Trigonal Ni3AuSn6 from first principles

The starting structure is a guess, made by putting other elements into another crystal's structure, and relaxing or resizing it with learned potentials.

Method
We optimised the atoms and lattice with plane-wave r2SCAN in our DFT code, keeping the symmetry. For comparison we relaxed it with PBEsol (our DFT code) and the machine-learned potential MACE-MPA-0.

Computing times, on virtual CPUs of a shared AMD EPYC server
Method | k-points | One run
r2SCAN (our DFT code) | 9×9×9 | 2.1 min on 1 CPU
r2SCAN (VASP) | 9×9×9 | not given
PBEsol (our DFT code) | 9×9×9 | 83 s on 1 CPU
r2SCAN+rVV10 (our DFT code) | 9×9×9 | 84 s on 1 CPU
v2-sregTM (VASP) | 9×9×9 | not given
HSE06 (our DFT code) | 9×9×9 | 68 s on 16 CPUs
MACE-MPA-0 | n/a | under 1 s on 1 CPU
One run is the wall time to compute the 10-atom cell from scratch, at fixed geometry with those k-points, plus any analysis of its bands, orbitals and charges, which differs between methods.

The properties listed below are for a state with no moment on Ni. The density of states is a broadened average over interpolated bands, and can be 20% or more from the value at the Fermi level itself.

Structure
The crystal is trigonal (R-3m). Its primitive cell in POSCAR format:
Ni3AuSn6
1.0
-4.2734 0 0
2.1367 -3.7008 0
2.1367 1.2336 12.5345
Ni Sn Au
3 6 1
Direct
0 0 0
0.8591 0.4296 0.2887
0.1409 0.5704 0.7113
0.1466 0.0733 0.22
0.8534 0.9267 0.78
0.4124 0.2062 0.6186
0.5876 0.7938 0.3814
0.718 0.359 0.077
0.282 0.641 0.923
0 0.5 0.5

Properties
Property | r2SCAN | PBEsol | MACE-MPA-0
Formation energy (eV/atom) | −0.164 | −0.258 | −0.201
Volume per atom (Å³) | 19.82 | 19.55 | 20.59
Bulk modulus (GPa) | n/a | 100 | 82
Density of states at E_F (states/eV per atom) | 0.35 | 0.37 | n/a
Shear modulus (GPa) | n/a | 41 | 32
Debye temperature from elasticity (K) | n/a | 262 | 233
Highest phonon at Γ (cm⁻¹) | n/a | 205 | 184

It has no band gap in r2SCAN, and the states at the Fermi level are mainly Sn p and Ni d. It has none in HSE06 either.

Stability
At 0 K, PBEsol finds no imaginary vibration at the zone centre.